Relaxed structures: Fm-3m Mg2Si(110) on Fd-3m La2Zr2O7(110)

3 cells of Mg2Si(110) on 1 of La2Zr2O7(110), with [1-1-2] along [1-10]; the film is strained by −1.5% and −1.5% in the plane and +0.8% along its normal. The learned potential PET-MAD placed the film on the substrate, for up to three pairs of terminations. DFT then relaxed up to 6 Å on each side of the interface, with the rest of the substrate held and the rest of the film rigid, and the same atoms of each slab alone.

The strained slab of Fm-3m Mg2Si(110) alone (60 Mg and 30 Si atoms), relaxed in r2SCAN+rVV10:
90
Lattice="7.6252 0 0 0 10.7837 0 0 0 33.6" pbc="T T F"
Si 1.343 3.46 6.632
Si 3.885 7.054 6.632
Si 6.427 10.649 6.632
Mg 1.255 0.828 6.744
Mg 6.515 2.498 6.745
Mg 3.796 4.422 6.745
Mg 1.432 6.092 6.745
Mg 6.338 8.017 6.745
Mg 3.973 9.687 6.745
Mg 5.183 0.746 8.905
Mg 2.586 2.581 8.905
Si 5.156 3.461 8.872
Mg 0.1 4.341 8.905
Mg 5.128 6.175 8.905
Si 0.072 7.055 8.872
Mg 2.642 7.935 8.905
Mg 0.045 9.77 8.905
Si 2.614 10.65 8.872
Mg 1.343 0.768 11.162
Mg 6.426 2.561 11.162
Si 1.343 3.462 11.177
Mg 3.885 4.363 11.162
Mg 1.342 6.155 11.162
Si 3.885 7.056 11.177
Mg 6.427 7.957 11.162
Mg 3.884 9.75 11.162
Si 6.426 10.651 11.177
Mg 5.161 0.763 13.409
Mg 2.609 2.568 13.41
Si 5.154 3.463 13.41
Mg 0.077 4.357 13.409
Mg 5.15 6.163 13.41
Si 0.07 7.057 13.41
Mg 2.619 7.952 13.409
Mg 0.067 9.757 13.41
Si 2.612 10.652 13.41
Mg 1.348 0.763 15.662
Mg 6.421 2.568 15.662
Si 1.341 3.463 15.662
Mg 3.89 4.357 15.662
Mg 1.338 6.163 15.662
Si 3.883 7.057 15.662
Mg 6.432 7.952 15.662
Mg 3.88 9.757 15.662
Si 6.425 10.652 15.662
Mg 5.161 0.763 17.914
Mg 2.609 2.568 17.915
Si 5.154 3.463 17.915
Mg 0.077 4.357 17.914
Mg 5.15 6.163 17.915
Si 0.07 7.057 17.915
Mg 2.619 7.952 17.914
Mg 0.067 9.757 17.915
Si 2.612 10.652 17.915
Mg 1.348 0.763 20.167
Mg 6.421 2.568 20.167
Si 1.341 3.463 20.168
Mg 3.89 4.357 20.167
Mg 1.338 6.163 20.167
Si 3.883 7.057 20.168
Mg 6.432 7.952 20.167
Mg 3.88 9.757 20.167
Si 6.425 10.652 20.168
Mg 5.161 0.763 22.419
Mg 2.609 2.568 22.42
Si 5.154 3.463 22.42
Mg 0.077 4.357 22.419
Mg 5.15 6.163 22.42
Si 0.07 7.057 22.42
Mg 2.619 7.952 22.419
Mg 0.067 9.757 22.42
Si 2.612 10.652 22.42
Mg 1.369 0.747 24.688
Mg 6.4 2.582 24.688
Si 1.343 3.462 24.701
Mg 3.911 4.341 24.688
Mg 1.316 6.177 24.688
Si 3.885 7.057 24.701
Mg 6.452 7.936 24.688
Mg 3.858 9.771 24.688
Si 6.426 10.652 24.701
Mg 5.066 0.824 26.829
Mg 2.698 2.502 26.829
Mg 7.608 4.418 26.829
Mg 5.24 6.097 26.829
Mg 2.524 8.013 26.829
Mg 0.156 9.691 26.829
Si 5.15 3.459 26.951
Si 0.066 7.053 26.951
Si 2.608 10.648 26.951
